Relaxed structures: Pna21 BeSiN2(010) on Fm-3m HfO2(110)

3 cells of BeSiN2(010) on 4 of HfO2(110), with [100] along [001]; the film is strained by +1.7% and +1.4% in the plane and −0.4% along its normal. The learned potential PET-MAD placed the film on the substrate, for up to three pairs of terminations. DFT then relaxed up to 6 Å on each side of the interface, with the rest of the substrate held and the rest of the film rigid, and the same atoms of each slab alone.

The interface (36 Be, 44 Hf, 72 N, 88 O and 36 Si atoms), relaxed in r2SCAN+rVV10:
276
Lattice="0 5.0379 0 -14.2494 0 0 0 0 50.4" pbc="T T F"
O -12.468 1.212 7.454
O -8.905 1.212 7.454
O -5.343 1.212 7.454
O -1.781 1.212 7.454
O -12.468 3.824 7.451
O -8.905 3.824 7.451
O -5.343 3.824 7.451
O -1.781 3.824 7.451
Hf -10.686 5.034 7.709
Hf -7.124 5.034 7.709
Hf -3.561 5.034 7.709
Hf 0.001 5.034 7.709
Hf -12.466 2.517 9.106
Hf -8.904 2.517 9.106
Hf -5.342 2.517 9.106
Hf -1.779 2.517 9.106
O -10.686 1.262 9.279
O -7.124 1.262 9.279
O -3.561 1.262 9.279
O 0.001 1.262 9.279
O -14.248 3.763 9.277
O -10.685 3.763 9.277
O -7.123 3.763 9.277
O -3.56 3.763 9.277
Hf -10.688 0 11.13
Hf -7.125 0 11.13
Hf -3.563 0 11.13
Hf -0.001 0 11.13
O -12.467 1.262 11.059
O -8.905 1.262 11.059
O -5.343 1.262 11.059
O -1.78 1.262 11.059
O -12.468 3.783 11.058
O -8.905 3.783 11.058
O -5.343 3.783 11.058
O -1.781 3.783 11.058
O -10.687 1.26 12.844
O -7.125 1.26 12.844
O -3.562 1.26 12.844
O 0 1.26 12.844
Hf -12.468 2.519 12.844
Hf -8.906 2.519 12.844
Hf -5.343 2.519 12.844
Hf -1.781 2.519 12.844
O -10.687 3.779 12.844
O -7.125 3.779 12.844
O -3.562 3.779 12.844
O 0 3.779 12.844
Hf -10.687 0 14.625
Hf -7.125 0 14.625
Hf -3.562 0 14.625
Hf 0 0 14.625
O -12.468 1.26 14.625
O -8.906 1.26 14.625
O -5.343 1.26 14.625
O -1.781 1.26 14.625
O -12.468 3.779 14.625
O -8.906 3.779 14.625
O -5.343 3.779 14.625
O -1.781 3.779 14.625
O -10.687 1.26 16.406
O -7.125 1.26 16.406
O -3.562 1.26 16.406
O 0 1.26 16.406
Hf -12.468 2.519 16.406
Hf -8.906 2.519 16.406
Hf -5.343 2.519 16.406
Hf -1.781 2.519 16.406
O -10.687 3.779 16.406
O -7.125 3.779 16.406
O -3.562 3.779 16.406
O 0 3.779 16.406
Hf -10.687 0 18.188
Hf -7.125 0 18.188
Hf -3.562 0 18.188
Hf 0 0 18.188
O -12.468 1.26 18.188
O -8.906 1.26 18.188
O -5.343 1.26 18.188
O -1.781 1.26 18.188
O -12.468 3.779 18.188
O -8.906 3.779 18.188
O -5.343 3.779 18.188
O -1.781 3.779 18.188
O -10.687 1.26 19.969
O -7.125 1.26 19.969
O -3.562 1.26 19.969
O 0 1.26 19.969
Hf -12.468 2.519 19.969
Hf -8.906 2.519 19.969
Hf -5.343 2.519 19.969
Hf -1.781 2.519 19.969
O -10.687 3.779 19.969
O -7.125 3.779 19.969
O -3.562 3.779 19.969
O 0 3.779 19.969
Hf -7.093 0.034 21.725
O -9.03 1.321 21.682
O -1.634 1.483 21.744
O -12.564 3.836 21.67
Hf -10.671 4.957 21.715
Hf -3.609 0.049 21.776
Hf -0.033 0.03 21.781
O -8.74 3.828 21.756
O -5.337 3.958 21.752
O -12.41 1.264 21.87
O -5.411 1.443 21.864
O -1.828 3.954 21.893
O -10.663 3.33 22.928
O -3.351 1.16 23.447
Hf -8.886 2.466 23.441
Hf -12.399 2.554 23.506
O -14.153 3.636 23.512
O -7.621 0.787 23.556
Hf -1.804 2.591 23.615
O -7.059 3.382 23.733
O -3.624 3.67 23.659
O -0.091 1.164 23.75
Hf -5.235 2.41 23.752
O -10.522 1.135 23.972
O -12.114 4.174 24.781
O -5.436 0.857 24.89
O -9.37 3.833 25.136
O -1.59 4.13 25.191
Hf -7.125 4.754 25.322
Hf -13.957 4.87 25.251
Hf -3.602 4.822 25.416
O -5.377 3.647 25.629
Hf -10.695 0.264 25.713
O -12.623 1.501 25.72
O -2.891 1.642 25.766
O -8.243 1.425 25.995
Be -9.241 2.967 26.47
N -10.559 2.013 27.14
Si -12.317 2.293 27.215
N -7.889 3.703 27.172
N -13.003 3.874 27.195
Si -2.675 2.24 27.292
Be -5.081 3.455 27.297
N -3.381 3.8 27.284
N -5.735 1.898 27.394
Si -7.388 2.087 27.378
N -0.957 2.13 27.387
Be -0.304 3.593 27.657
N -12.875 1.345 28.587
N -3.333 1.271 28.63
Be -7.505 4.551 28.634
Be -12.292 4.702 28.633
N -10.545 4.704 28.65
Si -5.098 1.125 28.729
N -8.152 1.239 28.675
Si -0.383 1.249 28.721
Si -9.911 1.258 28.654
N -5.696 4.522 28.703
Be -2.789 4.633 28.66
N -0.97 4.638 28.751
N -10.483 2.155 30.032
Si -9.905 3.803 30.021
N -5.694 2.037 30.121
Be -12.258 2.124 30.081
Be -7.532 2.06 30.114
Be -2.762 2.084 30.109
N -0.943 2.11 30.136
Si -5.132 3.691 30.123
N -12.878 3.821 30.112
N -8.137 3.783 30.101
N -3.363 3.776 30.137
Si -0.385 3.764 30.173
N -12.828 1.234 31.533
N -8.096 1.223 31.545
Be -5.149 1.227 31.541
N -3.334 1.22 31.547
Be -9.895 1.262 31.512
Si -12.247 4.622 31.527
N -10.488 4.598 31.482
Si -7.519 4.605 31.518
N -5.75 4.559 31.514
Si -2.767 4.612 31.538
N -0.998 4.601 31.547
Be -0.387 1.256 31.551
Si -12.263 2.091 32.949
Si -7.513 2.091 32.949
Si -2.763 2.091 32.949
N -12.83 3.746 32.938
N -8.08 3.746 32.938
N -3.331 3.746 32.938
N -10.501 2.064 32.967
N -5.751 2.064 32.967
N -1.001 2.064 32.967
Be -9.896 3.769 32.958
Be -5.146 3.769 32.958
Be -0.396 3.769 32.958
Si -9.889 1.243 34.378
Si -5.14 1.243 34.378
Si -0.39 1.243 34.378
N -12.878 1.266 34.357
N -8.128 1.266 34.357
N -3.378 1.266 34.357
Be -12.273 4.598 34.389
N -10.456 4.627 34.407
Be -7.523 4.598 34.389
N -5.706 4.627 34.407
Be -2.774 4.598 34.389
N -0.956 4.627 34.407
Be -12.272 2.078 35.805
N -10.458 2.107 35.787
Be -7.523 2.078 35.805
N -5.708 2.107 35.787
Be -2.773 2.078 35.805
N -0.958 2.107 35.787
N -12.877 3.783 35.835
Si -9.889 3.761 35.817
N -8.127 3.783 35.835
Si -5.14 3.761 35.817
N -3.377 3.783 35.835
Si -0.39 3.761 35.817
Be -9.896 1.252 37.236
Be -5.146 1.252 37.236
Be -0.396 1.252 37.236
Si -12.264 4.611 37.243
N -10.502 4.587 37.228
Si -7.514 4.611 37.243
N -5.752 4.587 37.228
Si -2.764 4.611 37.243
N -1.003 4.587 37.228
N -12.832 1.228 37.256
N -8.082 1.228 37.256
N -3.332 1.228 37.256
Si -12.263 2.091 38.665
N -10.501 2.067 38.682
Si -7.513 2.091 38.665
N -5.752 2.067 38.682
Si -2.763 2.091 38.665
N -1.002 2.067 38.682
N -12.83 3.746 38.653
N -8.08 3.746 38.653
N -3.331 3.746 38.653
Be -9.896 3.769 38.673
Be -5.146 3.769 38.673
Be -0.396 3.769 38.673
Be -12.266 4.604 40.045
Be -7.516 4.604 40.045
Be -2.766 4.604 40.045
Si -9.891 1.237 40.083
Si -5.141 1.237 40.083
Si -0.391 1.237 40.083
N -12.881 1.265 40.064
N -8.131 1.265 40.064
N -3.381 1.265 40.064
N -10.453 4.615 40.106
N -5.703 4.615 40.106
N -0.954 4.615 40.106
N -10.468 2.107 41.513
N -5.718 2.107 41.513
N -0.968 2.107 41.513
Be -12.287 2.119 41.605
Be -7.537 2.119 41.605
Be -2.788 2.119 41.605
N -12.888 3.769 41.567
Si -9.9 3.751 41.55
N -8.138 3.769 41.567
Si -5.15 3.751 41.55
N -3.389 3.769 41.567
Si -0.4 3.751 41.55
Be -9.767 1.107 42.731
Be -5.017 1.107 42.731
Be -0.267 1.107 42.731
Si -12.182 4.871 42.676
Si -7.433 4.871 42.676
Si -2.683 4.871 42.676
N -12.942 1.251 42.926
N -8.193 1.251 42.926
N -3.443 1.251 42.926
N -10.541 4.665 42.864
N -5.791 4.665 42.864
N -1.041 4.665 42.864

The strained slab of Pna21 BeSiN2(010) alone (36 Be, 72 N and 36 Si atoms), relaxed in r2SCAN+rVV10:
144
Lattice="0 5.0379 0 -14.2494 0 0 0 0 28.8" pbc="T T F"
N -10.54 2.133 6.625
N -5.79 2.133 6.624
N -1.04 2.133 6.624
N -12.94 3.755 6.558
N -8.19 3.755 6.558
N -3.44 3.755 6.558
Be -9.767 3.623 6.745
Be -5.017 3.623 6.745
Be -0.267 3.623 6.745
Si -12.183 2.334 6.801
Si -7.433 2.334 6.801
Si -2.683 2.334 6.801
N -12.886 1.232 7.92
Si -9.902 1.22 7.939
N -8.136 1.232 7.92
Si -5.152 1.22 7.939
N -3.386 1.232 7.92
Si -0.402 1.22 7.939
Be -12.284 4.623 7.886
Be -7.534 4.623 7.886
Be -2.784 4.623 7.886
N -10.471 4.613 7.979
N -5.721 4.614 7.98
N -0.971 4.614 7.98
Be -12.265 2.075 9.434
N -10.454 2.084 9.387
Be -7.516 2.074 9.434
N -5.704 2.084 9.388
Be -2.766 2.075 9.434
N -0.954 2.084 9.388
Si -9.89 3.745 9.408
Si -5.14 3.744 9.407
Si -0.39 3.744 9.407
N -12.876 3.769 9.427
N -8.127 3.768 9.427
N -3.377 3.768 9.427
N -12.836 1.213 10.842
Be -9.896 1.237 10.825
N -8.086 1.213 10.842
Be -5.146 1.237 10.825
N -3.336 1.213 10.842
Be -0.396 1.237 10.825
Si -12.265 4.598 10.825
N -10.501 4.575 10.813
Si -7.516 4.598 10.825
N -5.751 4.575 10.813
Si -2.766 4.598 10.825
N -1.001 4.575 10.813
Si -12.265 2.081 12.25
Si -7.515 2.081 12.25
Si -2.765 2.081 12.25
N -12.832 3.735 12.238
N -8.082 3.735 12.238
N -3.332 3.735 12.238
N -10.503 2.054 12.267
N -5.753 2.054 12.267
N -1.003 2.054 12.267
Be -9.897 3.759 12.258
Be -5.148 3.759 12.258
Be -0.398 3.759 12.258
Si -9.891 1.233 13.679
Si -5.141 1.233 13.679
Si -0.391 1.233 13.679
N -12.88 1.256 13.657
N -8.13 1.256 13.657
N -3.38 1.256 13.657
Be -12.275 4.588 13.689
N -10.457 4.617 13.707
Be -7.525 4.588 13.689
N -5.708 4.617 13.707
Be -2.775 4.588 13.689
N -0.958 4.617 13.707
Be -12.274 2.067 15.105
N -10.459 2.097 15.087
Be -7.524 2.067 15.105
N -5.709 2.097 15.087
Be -2.774 2.067 15.105
N -0.96 2.097 15.087
N -12.878 3.773 15.135
Si -9.891 3.75 15.117
N -8.129 3.773 15.135
Si -5.141 3.75 15.117
N -3.379 3.773 15.135
Si -0.391 3.75 15.117
Be -9.898 1.242 16.536
Be -5.148 1.242 16.536
Be -0.398 1.242 16.536
Si -12.265 4.601 16.543
N -10.504 4.577 16.528
Si -7.516 4.601 16.543
N -5.754 4.577 16.528
Si -2.766 4.601 16.543
N -1.004 4.577 16.528
N -12.833 1.217 16.556
N -8.083 1.217 16.556
N -3.334 1.217 16.556
Si -12.265 2.081 17.965
N -10.503 2.056 17.983
Si -7.515 2.081 17.965
N -5.753 2.056 17.983
Si -2.765 2.081 17.965
N -1.003 2.056 17.983
N -12.832 3.735 17.953
N -8.082 3.735 17.953
N -3.332 3.735 17.953
Be -9.897 3.759 17.973
Be -5.148 3.759 17.973
Be -0.398 3.759 17.973
Be -12.268 4.594 19.345
Be -7.518 4.594 19.345
Be -2.768 4.594 19.345
Si -9.893 1.227 19.383
Si -5.143 1.227 19.383
Si -0.393 1.227 19.383
N -12.882 1.255 19.364
N -8.132 1.255 19.364
N -3.382 1.255 19.364
N -10.455 4.604 19.406
N -5.705 4.604 19.406
N -0.955 4.604 19.406
N -10.47 2.097 20.813
N -5.72 2.097 20.813
N -0.97 2.097 20.813
Be -12.289 2.108 20.906
Be -7.539 2.108 20.906
Be -2.789 2.108 20.906
Si -9.901 3.74 20.85
Si -5.152 3.74 20.85
Si -0.402 3.74 20.85
N -12.89 3.758 20.868
N -8.14 3.758 20.868
N -3.39 3.758 20.868
Be -9.768 1.096 22.031
Be -5.019 1.096 22.031
Be -0.269 1.096 22.031
Si -12.184 4.86 21.976
Si -7.434 4.86 21.976
Si -2.684 4.86 21.976
N -12.944 1.241 22.227
N -8.194 1.241 22.227
N -3.444 1.241 22.227
N -10.542 4.655 22.165
N -5.792 4.655 22.165
N -1.043 4.655 22.165

The interface (36 Be, 44 Hf, 72 N, 88 O and 36 Si atoms), relaxed in r2SCAN+rVV10:
276
Lattice="0 5.0379 0 -14.2494 0 0 0 0 50.4" pbc="T T F"
O -12.468 1.212 7.356
O -8.905 1.212 7.356
O -5.343 1.212 7.356
O -1.781 1.212 7.356
O -12.468 3.824 7.353
O -8.905 3.824 7.353
O -5.343 3.824 7.353
O -1.781 3.824 7.353
Hf -10.686 5.034 7.611
Hf -7.124 5.034 7.611
Hf -3.561 5.034 7.611
Hf 0.001 5.034 7.611
Hf -12.466 2.517 9.008
Hf -8.904 2.517 9.008
Hf -5.342 2.517 9.008
Hf -1.779 2.517 9.008
O -10.686 1.262 9.18
O -7.124 1.262 9.18
O -3.561 1.262 9.18
O 0.001 1.262 9.18
O -14.248 3.763 9.179
O -10.685 3.763 9.179
O -7.123 3.763 9.179
O -3.56 3.763 9.179
Hf -10.688 0 11.032
Hf -7.125 0 11.032
Hf -3.563 0 11.032
Hf -0.001 0 11.032
O -12.467 1.262 10.96
O -8.905 1.262 10.96
O -5.343 1.262 10.96
O -1.78 1.262 10.96
O -12.468 3.783 10.96
O -8.905 3.783 10.96
O -5.343 3.783 10.96
O -1.781 3.783 10.96
O -10.687 1.26 12.746
O -7.125 1.26 12.746
O -3.562 1.26 12.746
O 0 1.26 12.746
Hf -12.468 2.519 12.746
Hf -8.906 2.519 12.746
Hf -5.343 2.519 12.746
Hf -1.781 2.519 12.746
O -10.687 3.779 12.746
O -7.125 3.779 12.746
O -3.562 3.779 12.746
O 0 3.779 12.746
Hf -10.687 0 14.527
Hf -7.125 0 14.527
Hf -3.562 0 14.527
Hf 0 0 14.527
O -12.468 1.26 14.527
O -8.906 1.26 14.527
O -5.343 1.26 14.527
O -1.781 1.26 14.527
O -12.468 3.779 14.527
O -8.906 3.779 14.527
O -5.343 3.779 14.527
O -1.781 3.779 14.527
O -10.687 1.26 16.308
O -7.125 1.26 16.308
O -3.562 1.26 16.308
O 0 1.26 16.308
Hf -12.468 2.519 16.308
Hf -8.906 2.519 16.308
Hf -5.343 2.519 16.308
Hf -1.781 2.519 16.308
O -10.687 3.779 16.308
O -7.125 3.779 16.308
O -3.562 3.779 16.308
O 0 3.779 16.308
Hf -10.687 0 18.089
Hf -7.125 0 18.089
Hf -3.562 0 18.089
Hf 0 0 18.089
O -12.468 1.26 18.089
O -8.906 1.26 18.089
O -5.343 1.26 18.089
O -1.781 1.26 18.089
O -12.468 3.779 18.089
O -8.906 3.779 18.089
O -5.343 3.779 18.089
O -1.781 3.779 18.089
O -10.687 1.26 19.87
O -7.125 1.26 19.87
O -3.562 1.26 19.87
O 0 1.26 19.87
Hf -12.468 2.519 19.87
Hf -8.906 2.519 19.87
Hf -5.343 2.519 19.87
Hf -1.781 2.519 19.87
O -10.687 3.779 19.87
O -7.125 3.779 19.87
O -3.562 3.779 19.87
O 0 3.779 19.87
O -8.877 1.044 21.542
Hf -14.229 0.026 21.587
O -12.338 1.151 21.632
O -1.881 1.238 21.581
O -5.176 3.597 21.623
O -12.604 3.683 21.635
Hf -10.624 5.032 21.686
Hf -7.175 4.995 21.664
Hf -3.593 5.023 21.716
O -5.41 1.123 21.828
O -8.976 3.587 21.763
O -1.747 3.793 21.809
O -14.24 1.533 22.918
Hf -12.431 2.417 23.347
O -6.91 3.903 23.327
O -3.464 1.435 23.449
O -10.541 1.48 23.44
Hf -1.659 2.425 23.421
Hf -5.397 2.506 23.462
O -11.017 3.997 23.548
O -7.29 1.487 23.611
Hf -8.89 2.824 23.692
O -3.772 3.973 23.74
O -14.157 3.773 23.882
O -8.924 4.505 24.674
O -12.697 1.091 24.884
O -1.43 1.042 24.956
Hf -10.708 0.279 25.226
Hf -3.365 0.288 25.229
O -5.242 1.172 25.199
Hf -7.282 0.573 25.451
O -9.156 1.671 25.646
Hf -14.106 4.737 25.567
O -6.77 3.766 25.84
O -2.049 3.802 25.768
O -12.093 3.985 26.016
Be -8.96 2.12 27.23
Si -1.815 3.206 27.309
Si -6.376 3.279 27.338
N -0.087 3.381 27.298
N -9.698 3.62 27.3
N -2.54 1.623 27.36
N -11.934 1.726 27.424
N -7.16 1.697 27.356
Si -11.345 3.353 27.398
N -4.689 3.403 27.362
Be -13.556 1.984 27.636
Be -4.137 1.943 27.66
N -7.136 4.21 28.65
Be -9.004 4.309 28.638
Si -1.871 0.791 28.734
N -0.091 0.904 28.72
N -9.579 0.967 28.728
Be -13.717 4.234 28.744
Be -4.191 4.214 28.715
N -2.386 4.177 28.671
Si -6.601 0.817 28.75
Si -11.324 0.852 28.778
N -4.83 0.885 28.788
N -11.968 4.26 28.765
N -2.452 1.638 30.157
Si -13.716 1.703 30.202
N -11.961 1.683 30.192
Si -8.974 1.742 30.158
N -7.203 1.669 30.155
Si -4.225 1.7 30.215
Be -1.844 3.347 30.167
Be -11.344 3.395 30.186
N -9.541 3.394 30.185
Be -6.6 3.369 30.156
N -4.781 3.354 30.208
N -0.048 3.351 30.194
N -4.79 0.829 31.605
Be -1.854 0.846 31.604
N -0.053 0.824 31.581
Be -11.341 0.866 31.613
N -9.538 0.854 31.575
Be -6.611 0.857 31.604
Si -13.714 4.215 31.603
N -11.958 4.2 31.625
Si -8.971 4.236 31.592
N -7.202 4.194 31.609
Si -4.219 4.216 31.605
N -2.452 4.184 31.608
Be -13.727 1.686 33.037
Be -8.977 1.686 33.037
Be -4.227 1.686 33.037
Si -11.343 3.369 33.026
N -9.582 3.392 33.005
Si -6.593 3.369 33.026
N -4.832 3.392 33.005
Si -1.843 3.369 33.026
N -0.082 3.392 33.005
N -11.909 1.715 33.055
N -7.16 1.715 33.055
N -2.41 1.715 33.055
N -11.911 4.233 34.435
N -7.161 4.233 34.435
N -2.412 4.233 34.435
Si -11.343 0.849 34.465
Si -6.593 0.849 34.465
Si -1.843 0.849 34.465
N -9.581 0.871 34.483
N -4.831 0.871 34.483
N -0.081 0.871 34.483
Be -13.726 4.204 34.453
Be -8.976 4.204 34.453
Be -4.226 4.204 34.453
Si -13.717 1.699 35.891
N -11.956 1.675 35.876
Si -8.968 1.699 35.891
N -7.206 1.675 35.876
Si -4.218 1.699 35.891
N -2.456 1.675 35.876
Be -11.35 3.378 35.884
N -9.535 3.354 35.904
Be -6.6 3.378 35.884
N -4.785 3.354 35.904
Be -1.85 3.378 35.884
N -0.036 3.354 35.904
N -9.534 0.834 37.301
N -4.784 0.834 37.301
N -0.034 0.834 37.301
Be -11.349 0.857 37.321
Be -6.599 0.857 37.321
Be -1.85 0.857 37.321
Si -13.717 4.217 37.313
N -11.955 4.19 37.33
Si -8.967 4.217 37.313
N -7.205 4.19 37.33
Si -4.217 4.217 37.313
N -2.455 4.19 37.33
Si -11.343 3.369 38.742
N -9.582 3.392 38.72
Si -6.593 3.369 38.742
N -4.832 3.392 38.72
Si -1.843 3.369 38.742
N -0.082 3.392 38.72
Be -13.727 1.686 38.752
N -11.913 1.719 38.763
Be -8.977 1.686 38.752
N -7.163 1.719 38.763
Be -4.227 1.686 38.752
N -2.413 1.719 38.763
Be -13.715 4.217 40.115
N -11.921 4.233 40.138
Be -8.965 4.217 40.115
N -7.171 4.233 40.138
Be -4.215 4.217 40.115
N -2.421 4.233 40.138
Si -11.346 0.844 40.156
Si -6.596 0.844 40.156
Si -1.846 0.844 40.156
N -9.578 0.881 40.179
N -4.828 0.881 40.179
N -0.079 0.881 40.179
Si -13.723 1.694 41.623
N -11.96 1.653 41.595
Si -8.973 1.694 41.623
N -7.21 1.653 41.595
Si -4.223 1.694 41.623
N -2.46 1.653 41.595
Be -11.35 3.339 41.697
N -9.564 3.321 41.651
Be -6.601 3.339 41.697
N -4.815 3.321 41.651
Be -1.851 3.339 41.697
N -0.065 3.321 41.651
Be -11.246 0.619 42.794
Be -6.497 0.619 42.794
Be -1.747 0.619 42.794
Si -13.564 4.369 42.775
Si -8.814 4.369 42.775
Si -4.064 4.369 42.775
N -9.626 0.786 42.94
N -4.877 0.786 42.94
N -0.127 0.786 42.94
N -11.959 4.222 43.001
N -7.209 4.222 43.001
N -2.459 4.222 43.001

The strained slab of Pna21 BeSiN2(010) alone (36 Be, 72 N and 36 Si atoms), relaxed in r2SCAN+rVV10:
144
Lattice="0 5.0379 0 -14.2494 0 0 0 0 28.8" pbc="T T F"
N -11.975 1.771 6.623
N -7.225 1.771 6.623
N -2.475 1.771 6.623
N -9.561 3.368 6.562
N -4.811 3.368 6.562
N -0.062 3.368 6.562
Be -13.602 1.926 6.763
Be -8.852 1.926 6.763
Be -4.102 1.926 6.763
Si -11.168 3.232 6.774
Si -6.419 3.232 6.774
Si -1.669 3.232 6.774
Si -11.325 0.862 7.943
Si -6.576 0.862 7.943
Si -1.826 0.862 7.943
Be -13.703 4.256 7.863
N -11.918 4.271 7.913
Be -8.953 4.256 7.863
N -7.168 4.271 7.912
Be -4.203 4.256 7.863
N -2.418 4.271 7.912
N -9.559 0.892 7.976
N -4.809 0.892 7.976
N -0.06 0.892 7.976
Si -13.698 1.705 9.413
N -11.928 1.669 9.396
Si -8.948 1.704 9.413
N -7.178 1.669 9.396
Si -4.199 1.705 9.413
N -2.428 1.669 9.396
Be -11.319 3.364 9.438
N -9.524 3.355 9.425
Be -6.569 3.364 9.437
N -4.774 3.355 9.425
Be -1.819 3.364 9.437
N -0.024 3.355 9.425
N -9.518 0.832 10.815
N -4.768 0.832 10.815
N -0.018 0.832 10.815
Be -11.326 0.858 10.829
Be -6.576 0.858 10.829
Be -1.826 0.858 10.829
Si -13.699 4.219 10.821
N -11.933 4.194 10.841
Si -8.949 4.219 10.821
N -7.183 4.194 10.841
Si -4.199 4.219 10.821
N -2.433 4.194 10.841
N -9.559 3.391 12.23
N -4.809 3.391 12.23
N -0.059 3.391 12.23
Be -13.704 1.685 12.262
N -11.887 1.714 12.28
Be -8.954 1.685 12.262
N -7.137 1.714 12.28
Be -4.204 1.685 12.262
N -2.387 1.714 12.28
Si -11.32 3.368 12.252
Si -6.57 3.368 12.252
Si -1.821 3.368 12.252
Si -11.32 0.848 13.69
Si -6.57 0.848 13.69
Si -1.821 0.848 13.69
N -9.558 0.87 13.708
N -4.808 0.87 13.708
N -0.058 0.87 13.708
Be -13.703 4.203 13.678
N -11.888 4.232 13.66
Be -8.953 4.203 13.678
N -7.139 4.232 13.66
Be -4.203 4.203 13.678
N -2.389 4.232 13.66
Si -13.694 1.698 15.116
N -11.933 1.674 15.101
Si -8.945 1.698 15.116
N -7.183 1.674 15.101
Si -4.195 1.698 15.116
N -2.433 1.674 15.101
Be -11.327 3.377 15.109
N -9.512 3.353 15.129
Be -6.577 3.377 15.109
N -4.763 3.353 15.129
Be -1.827 3.377 15.109
N -0.013 3.353 15.129
N -9.511 0.833 16.526
N -4.761 0.833 16.526
N -0.011 0.833 16.526
Be -11.326 0.856 16.546
Be -6.577 0.856 16.546
Be -1.827 0.856 16.546
Si -13.694 4.216 16.538
Si -8.944 4.216 16.538
Si -4.194 4.216 16.538
N -11.932 4.189 16.555
N -7.182 4.189 16.555
N -2.432 4.189 16.555
N -9.559 3.391 17.945
N -4.809 3.391 17.945
N -0.059 3.391 17.945
Be -13.704 1.685 17.977
N -11.89 1.718 17.988
Be -8.954 1.685 17.977
N -7.14 1.718 17.988
Be -4.204 1.685 17.977
N -2.39 1.718 17.988
Si -11.32 3.368 17.967
Si -6.57 3.368 17.967
Si -1.821 3.368 17.967
Be -13.692 4.216 19.34
Be -8.942 4.216 19.34
Be -4.193 4.216 19.34
Si -11.323 0.843 19.381
Si -6.573 0.843 19.381
Si -1.823 0.843 19.381
N -9.555 0.88 19.404
N -4.806 0.88 19.404
N -0.056 0.88 19.404
N -11.898 4.232 19.363
N -7.148 4.232 19.363
N -2.399 4.232 19.363
Si -13.7 1.693 20.848
N -11.937 1.652 20.82
Si -8.95 1.693 20.848
N -7.187 1.652 20.82
Si -4.2 1.693 20.848
N -2.437 1.652 20.82
Be -11.328 3.337 20.922
N -9.541 3.32 20.876
Be -6.578 3.337 20.922
N -4.792 3.32 20.876
Be -1.828 3.337 20.922
N -0.042 3.32 20.876
Be -11.223 0.618 22.019
Be -6.474 0.618 22.019
Be -1.724 0.618 22.019
Si -13.541 4.368 22
Si -8.791 4.368 22
Si -4.041 4.368 22
N -9.603 0.785 22.165
N -4.854 0.785 22.165
N -0.104 0.785 22.165
N -11.936 4.221 22.226
N -7.186 4.221 22.226
N -2.436 4.221 22.226
